Relaxed point defects in Cd4TeSe3 (I-42m)

Each is one defect in a periodic cell, named by the atoms that it adds and removes. Nearby atoms may have rearranged, and its site needn't be the most stable one. Unless it was free, the lattice is the bulk crystal's, which may come from another functional.

One Cd vacancy (Cd31Se24Te8), relaxed in r2SCAN+rVV10:
63
Lattice="-12.4155 0 0 0 -12.4155 0 18.6233 18.6233 12.3927" pbc="T T T"
Se -2.993 -3.046 0.02
Se -9.473 -9.47 0.095
Te -6.22 -6.175 0.07
Se -9.338 -3.097 0.087
Te 0.081 0.585 0.614
Cd -7.899 -7.97 1.483
Cd -1.63 -8.029 1.508
Cd -4.46 -4.603 1.603
Cd 1.459 -4.575 1.607
Cd -1.628 -1.443 1.642
Cd -4.713 1.61 1.587
Cd -7.839 -1.556 1.721
Se -0.022 2.421 2.461
Se 3.131 -6.164 2.983
Se 3.018 0.095 2.961
Se -2.988 -6.299 3.059
Se -6.164 -3.146 3.061
Se -0.026 -3.017 3.118
Se -3.314 -0.049 3.123
Se -6.254 3.123 3.116
Cd -1.516 1.359 4.429
Cd 4.753 -4.721 4.542
Cd 1.634 -1.429 4.54
Cd 4.681 1.366 4.478
Cd -1.483 -4.689 4.552
Cd -4.687 4.707 4.551
Cd -4.834 -1.542 4.69
Cd 1.887 5.1 4.91
Se 0 -0.017 6.128
Te -3.003 3.084 6.112
Te 3.125 3.037 6.205
Se 6.209 6.17 6.157
Se 0.003 6.273 6.242
Te 3.131 9.281 6.2
Te 9.286 9.272 6.216
Se 6.159 0.033 6.254
Cd 1.378 1.494 7.787
Cd 7.738 1.521 7.758
Cd 4.733 4.712 7.795
Cd 10.935 4.72 7.808
Cd 7.589 7.704 7.804
Cd 10.92 10.956 7.752
Cd 1.54 7.725 7.903
Cd 4.714 10.905 7.853
Se 6.238 3.136 9.332
Se 12.401 3.124 9.337
Se 9.321 6.28 9.271
Se 12.379 9.336 9.278
Se 3.082 12.475 9.265
Se 9.33 12.451 9.284
Se 3.2 6.216 9.364
Se 6.195 9.309 9.367
Cd 8.122 4.431 10.607
Cd 13.947 10.904 10.725
Cd 14.079 4.588 10.809
Cd 7.977 10.738 10.813
Cd 4.616 13.994 10.819
Cd 10.784 14.039 10.848
Cd 10.763 7.945 10.88
Cd 4.607 7.848 10.961
Te 12.368 6.162 12.343
Se 15.328 9.325 12.326
Te 6.208 12.319 12.376
